Relaxed structures from a DFT study of HBr adsorbed on Si-terminated C54-TiSi2(111)

They can include metastable forms and reference structures, such as a clean host or a free molecule. Learned potentials proposed many of the starting structures, and made any amorphous part.

A slab (BrHSi48Ti24), relaxed in rev-vdW-DF2 with the first 30 atoms held:
74
Lattice="11.8869 0 0 -3.2621 11.4608 0 0 0 22.5" pbc="T T F"
Si 0.07 2.651 6
Si 6.014 2.651 6
Si 2.945 6.471 6
Si 8.889 6.471 6
Si -0.123 10.292 6
Si 5.82 10.292 6
Si 3.042 1.896 6.934
Si 8.986 1.896 6.934
Si -0.026 5.716 6.934
Si 5.917 5.716 6.934
Si 2.849 9.536 6.934
Si 8.792 9.536 6.934
Ti 5.072 0.384 7.256
Ti 11.016 0.384 7.256
Ti 2.004 4.204 7.256
Ti 7.947 4.204 7.256
Ti -1.065 8.024 7.256
Ti 4.879 8.024 7.256
Ti -0.968 3.448 8.19
Ti 4.975 3.448 8.19
Ti 1.907 7.269 8.19
Ti 7.85 7.269 8.19
Ti -1.162 11.089 8.19
Ti 4.782 11.089 8.19
Si 1.062 1.936 8.512
Si 7.005 1.936 8.512
Si 3.937 5.757 8.512
Si 9.88 5.757 8.512
Si 0.868 9.577 8.512
Si 6.812 9.577 8.512
Si 3.995 1.214 9.458
Si 9.94 1.21 9.46
Si 0.928 5.031 9.458
Si 6.873 5.03 9.459
Si -2.14 8.852 9.456
Si 3.804 8.852 9.458
Si 2.921 3.454 9.737
Si 8.864 3.453 9.733
Si -0.149 7.273 9.733
Si 5.795 7.272 9.736
Si 2.724 11.093 9.736
Si 8.671 11.093 9.735
Si -0.05 2.704 10.538
Si 5.889 2.701 10.53
Si 2.826 6.52 10.539
Si 8.769 6.524 10.539
Si -0.24 10.35 10.541
Si 5.704 10.346 10.54
Ti 1.991 1.187 11.129
Ti 7.932 1.186 11.136
Ti -1.076 5.005 11.127
Ti 4.867 5.003 11.13
Ti 1.799 8.821 11.123
Ti 7.744 8.825 11.128
Ti 4.926 0.447 11.911
Ti 10.872 0.449 11.9
Ti 1.855 4.269 11.899
Ti 7.806 4.272 11.898
Ti -1.212 8.087 11.898
Ti 4.734 8.087 11.901
Si 3.623 10.384 12.239
Si 3.806 2.752 12.272
Si 9.754 2.751 12.261
Si 0.741 6.57 12.26
Si 6.686 6.571 12.261
Si -2.323 10.393 12.259
Si 0.201 2.604 12.898
Si 6.135 2.626 12.887
Si 3.075 6.428 12.899
Si 9.021 6.424 12.898
Si 0.012 10.204 12.895
Si 5.948 10.25 12.902
H 1.21 11.266 14.501
Br 5.28 0.278 15.672

A slab (BrHSi48Ti24), relaxed in rev-vdW-DF2 with the first 30 atoms held:
74
Lattice="11.8869 0 0 -3.2621 11.4608 0 0 0 22.5" pbc="T T F"
Si 0.07 2.651 6
Si 6.014 2.651 6
Si 2.945 6.471 6
Si 8.889 6.471 6
Si -0.123 10.292 6
Si 5.82 10.292 6
Si 3.042 1.896 6.934
Si 8.986 1.896 6.934
Si -0.026 5.716 6.934
Si 5.917 5.716 6.934
Si 2.849 9.536 6.934
Si 8.792 9.536 6.934
Ti 5.072 0.384 7.256
Ti 11.016 0.384 7.256
Ti 2.004 4.204 7.256
Ti 7.947 4.204 7.256
Ti -1.065 8.024 7.256
Ti 4.879 8.024 7.256
Ti -0.968 3.448 8.19
Ti 4.975 3.448 8.19
Ti 1.907 7.269 8.19
Ti 7.85 7.269 8.19
Ti -1.162 11.089 8.19
Ti 4.782 11.089 8.19
Si 1.062 1.936 8.512
Si 7.005 1.936 8.512
Si 3.937 5.757 8.512
Si 9.88 5.757 8.512
Si 0.868 9.577 8.512
Si 6.812 9.577 8.512
Si 3.998 1.211 9.458
Si 9.94 1.211 9.456
Si 0.926 5.034 9.458
Si 6.872 5.031 9.46
Si -2.141 8.851 9.458
Si 3.804 8.85 9.459
Si 2.917 3.453 9.735
Si 8.865 3.453 9.735
Si -0.147 7.274 9.737
Si 5.796 7.273 9.734
Si 2.727 11.093 9.736
Si 8.67 11.093 9.733
Si -0.046 2.708 10.541
Si 5.898 2.705 10.54
Si 2.821 6.522 10.53
Si 8.769 6.524 10.538
Si -0.242 10.34 10.539
Si 5.701 10.344 10.539
Ti 1.993 1.18 11.123
Ti 7.938 1.185 11.129
Ti -1.077 5.007 11.129
Ti 4.863 5.005 11.136
Ti 1.799 8.823 11.13
Ti 7.742 8.825 11.127
Ti 4.928 0.446 11.901
Ti 10.869 0.446 11.898
Ti 1.857 4.267 11.91
Ti 7.803 4.268 11.9
Ti -1.214 8.089 11.899
Ti 4.737 8.091 11.898
Si 3.816 2.744 12.24
Si 9.757 2.752 12.259
Si 0.738 6.571 12.272
Si 6.685 6.571 12.261
Si -2.328 10.39 12.26
Si 3.617 10.391 12.261
Si 0.205 2.566 12.896
Si 6.142 2.608 12.902
Si 3.067 6.445 12.887
Si 9.019 6.424 12.898
Si 0.006 10.247 12.899
Si 5.952 10.244 12.899
H 1.416 3.63 14.521
Br 2.208 4.106 15.696

A slab (BrHSi48Ti24), relaxed in rev-vdW-DF2 with the first 30 atoms held:
74
Lattice="11.8869 0 0 -3.2621 11.4608 0 0 0 22.5" pbc="T T F"
Si 0.07 2.651 6
Si 6.014 2.651 6
Si 2.945 6.471 6
Si 8.889 6.471 6
Si -0.123 10.292 6
Si 5.82 10.292 6
Si 3.042 1.896 6.934
Si 8.986 1.896 6.934
Si -0.026 5.716 6.934
Si 5.917 5.716 6.934
Si 2.849 9.536 6.934
Si 8.792 9.536 6.934
Ti 5.072 0.384 7.256
Ti 11.016 0.384 7.256
Ti 2.004 4.204 7.256
Ti 7.947 4.204 7.256
Ti -1.065 8.024 7.256
Ti 4.879 8.024 7.256
Ti -0.968 3.448 8.19
Ti 4.975 3.448 8.19
Ti 1.907 7.269 8.19
Ti 7.85 7.269 8.19
Ti -1.162 11.089 8.19
Ti 4.782 11.089 8.19
Si 1.062 1.936 8.512
Si 7.005 1.936 8.512
Si 3.937 5.757 8.512
Si 9.88 5.757 8.512
Si 0.868 9.577 8.512
Si 6.812 9.577 8.512
Si 3.998 1.21 9.459
Si 9.942 1.211 9.457
Si 0.929 5.03 9.459
Si 6.872 5.032 9.457
Si -2.139 8.851 9.458
Si 3.803 8.851 9.457
Si 2.921 3.452 9.735
Si 8.864 3.454 9.732
Si -0.148 7.272 9.735
Si 5.795 7.274 9.735
Si 2.727 11.091 9.733
Si 8.67 11.092 9.737
Si -0.049 2.701 10.539
Si 5.893 2.706 10.539
Si 2.826 6.523 10.538
Si 8.77 6.522 10.538
Si -0.243 10.342 10.538
Si 5.702 10.346 10.544
Ti 1.993 1.183 11.131
Ti 7.932 1.186 11.119
Ti -1.076 5.003 11.129
Ti 4.867 5.006 11.127
Ti 1.799 8.825 11.128
Ti 7.743 8.824 11.126
Ti 4.932 0.446 11.9
Ti 10.866 0.446 11.9
Ti 1.858 4.266 11.901
Ti 7.798 4.27 11.898
Ti -1.211 8.09 11.899
Ti 4.732 8.088 11.9
Si 9.753 2.751 12.25
Si 3.816 2.75 12.26
Si 0.741 6.57 12.26
Si 6.684 6.57 12.262
Si -2.331 10.39 12.267
Si 3.626 10.391 12.255
Si 0.197 2.604 12.899
Si 6.155 2.594 12.901
Si 3.076 6.424 12.898
Si 9.018 6.426 12.897
Si 5.97 10.214 12.905
Si 0.005 10.25 12.897
H 9.055 0.612 14.568
Br 8.667 1.371 15.761

A slab (BrHSi48Ti24), relaxed in rev-vdW-DF2 with the first 30 atoms held:
74
Lattice="11.8869 0 0 -3.2621 11.4608 0 0 0 22.5" pbc="T T F"
Si 0.07 2.651 6
Si 6.014 2.651 6
Si 2.945 6.471 6
Si 8.889 6.471 6
Si -0.123 10.292 6
Si 5.82 10.292 6
Si 3.042 1.896 6.934
Si 8.986 1.896 6.934
Si -0.026 5.716 6.934
Si 5.917 5.716 6.934
Si 2.849 9.536 6.934
Si 8.792 9.536 6.934
Ti 5.072 0.384 7.256
Ti 11.016 0.384 7.256
Ti 2.004 4.204 7.256
Ti 7.947 4.204 7.256
Ti -1.065 8.024 7.256
Ti 4.879 8.024 7.256
Ti -0.968 3.448 8.19
Ti 4.975 3.448 8.19
Ti 1.907 7.269 8.19
Ti 7.85 7.269 8.19
Ti -1.162 11.089 8.19
Ti 4.782 11.089 8.19
Si 1.062 1.936 8.512
Si 7.005 1.936 8.512
Si 3.937 5.757 8.512
Si 9.88 5.757 8.512
Si 0.868 9.577 8.512
Si 6.812 9.577 8.512
Si 3.998 1.21 9.459
Si 9.94 1.212 9.457
Si 0.93 5.031 9.458
Si 6.872 5.03 9.457
Si -2.139 8.852 9.457
Si 3.804 8.85 9.459
Si 2.921 3.452 9.735
Si 8.864 3.454 9.735
Si -0.148 7.272 9.737
Si 5.795 7.271 9.733
Si 2.727 11.092 9.735
Si 8.67 11.094 9.732
Si -0.049 2.702 10.538
Si 5.894 2.702 10.538
Si 2.825 6.521 10.538
Si 8.77 6.526 10.544
Si -0.243 10.341 10.539
Si 5.699 10.346 10.539
Ti 1.992 1.183 11.129
Ti 7.935 1.186 11.127
Ti -1.075 5.004 11.126
Ti 4.868 5.004 11.128
Ti 1.799 8.824 11.131
Ti 7.739 8.827 11.119
Ti 4.927 0.445 11.901
Ti 10.867 0.45 11.897
Ti 1.857 4.269 11.899
Ti 7.801 4.268 11.9
Ti -1.214 8.087 11.9
Ti 4.738 8.087 11.9
Si 3.809 2.75 12.26
Si 9.752 2.75 12.262
Si 0.738 6.57 12.267
Si 6.695 6.571 12.254
Si -2.328 10.392 12.25
Si 3.623 10.391 12.26
Si 0.2 2.606 12.897
Si 6.144 2.604 12.898
Si 3.073 6.43 12.897
Si 9.039 6.394 12.906
Si 0.003 10.245 12.899
Si 5.962 10.234 12.901
H 8.84 8.252 14.569
Br 8.436 9.007 15.758
